Relaxed point defects in AcWO4Cl (C2/m)

Each is one defect in a periodic cell, named by the atoms that it adds and removes. Nearby atoms may have rearranged, and its site needn't be the most stable one. Unless it was free, the lattice is the bulk crystal's, which may come from another functional.

One Cl vacancy (Ac8Cl7O32W8, charge +1), relaxed in r2SCAN:
55
Lattice="2.0983 -7.8088 -6.9606 2.0983 7.8088 -6.9606 10.8728 0 0.1343" pbc="T T T"
Ac 6.364 -0.001 -13
O 8.847 -0.006 -12.388
W 10.582 -0.006 -12.055
Cl 14.357 -0.007 -12.063
O 6.244 0.006 -10.504
O 5.326 -3.889 -10.328
O 10.867 -0.006 -10.301
O 5.324 3.89 -10.328
W 6.432 0.001 -8.754
W 12.051 -3.889 -8.672
W 12.05 3.878 -8.671
Cl 8.222 -3.697 -8.543
Cl 8.219 3.682 -8.537
O 2.9 -3.861 -8.4
O 2.9 3.849 -8.4
O 8.147 -0.003 -8.325
O 11.25 -2.444 -7.962
O 5.566 -1.372 -7.981
O 5.567 1.37 -7.975
O 11.249 2.433 -7.96
O 5.833 -6.411 -7.901
O 11.211 -5.275 -7.882
Ac 10.545 -0.005 -7.877
O 11.213 5.265 -7.881
O 5.829 6.409 -7.906
Ac 5.366 -3.923 -7.81
Ac 5.365 3.921 -7.811
Ac 9.714 -3.908 -5.972
Ac 9.714 3.897 -5.973
O 9.297 -6.414 -5.866
O 3.856 -5.298 -5.906
O 3.867 -2.487 -5.863
Ac 4.394 -0.002 -5.88
O 3.865 2.484 -5.861
O 3.856 5.294 -5.911
O 9.297 6.403 -5.868
O 9.326 -1.389 -5.846
O 9.326 1.379 -5.843
Cl 12.385 -0.007 -5.619
O 12.184 -3.877 -5.407
O 6.794 -0.005 -5.393
O 12.183 3.875 -5.404
Cl 6.853 -3.843 -5.239
Cl 6.851 3.842 -5.236
W 3.03 -3.898 -5.125
W 3.03 3.897 -5.125
W 8.526 -0.006 -5.027
O 9.756 -3.894 -3.466
O 4.321 0.003 -3.463
O 9.757 3.884 -3.467
O 8.787 -0.009 -3.282
Cl 0.757 0.006 -1.676
W 4.557 -0.001 -1.705
O 6.283 -0.004 -1.33
Ac 8.77 -0.005 -0.78

One Cl vacancy (Ac8Cl7O32W8, atomic moments summing to 0.8 μB), loosely relaxed in r2SCAN:
55
Lattice="2.0983 -7.8088 -6.9606 2.0983 7.8088 -6.9606 10.8728 0 0.1343" pbc="T T T"
Ac 6.392 -0.035 -12.959
O 8.884 0.016 -12.407
W 10.615 0.008 -12.074
Cl 14.354 0.004 -12.08
O 6.306 -0.303 -10.562
O 5.301 -3.867 -10.324
O 10.905 0.009 -10.323
O 5.298 3.803 -10.307
W 6.444 -0.017 -8.798
W 12.049 -3.884 -8.682
W 12.051 3.876 -8.68
Cl 8.236 3.934 -8.554
Cl 8.23 -3.576 -8.53
O 2.893 -3.866 -8.394
O 8.183 0.195 -8.371
O 2.894 3.802 -8.397
O 11.248 -2.442 -7.973
O 5.349 -1.305 -7.961
O 11.203 2.452 -7.981
O 5.838 -6.387 -7.938
O 11.197 -5.269 -7.902
Ac 10.48 0 -7.913
O 11.246 5.278 -7.886
O 5.817 6.406 -7.891
Ac 5.362 -3.812 -7.815
O 5.591 1.329 -7.781
Ac 5.38 3.81 -7.789
Ac 9.724 -3.897 -5.987
Ac 9.711 3.9 -5.99
O 9.333 -6.401 -5.887
O 3.843 -5.329 -5.906
Ac 4.418 -0.013 -5.949
O 3.845 5.267 -5.94
O 9.32 6.407 -5.878
O 3.88 -2.534 -5.802
O 9.322 -1.39 -5.847
O 9.303 1.396 -5.831
O 3.845 2.481 -5.821
Cl 12.37 0.011 -5.667
O 12.178 -3.89 -5.414
O 12.162 3.87 -5.417
O 6.801 -0.044 -5.283
Cl 6.874 -3.96 -5.243
Cl 6.869 3.87 -5.211
W 3.023 -3.946 -5.106
W 3.01 3.901 -5.121
W 8.538 -0.006 -5.006
O 9.77 -3.878 -3.477
O 4.317 -0.03 -3.46
O 9.768 3.892 -3.479
O 8.849 -0.007 -3.268
Cl 0.749 0.001 -1.662
W 4.547 -0.006 -1.705
O 6.284 0.006 -1.336
Ac 8.767 -0.004 -0.782
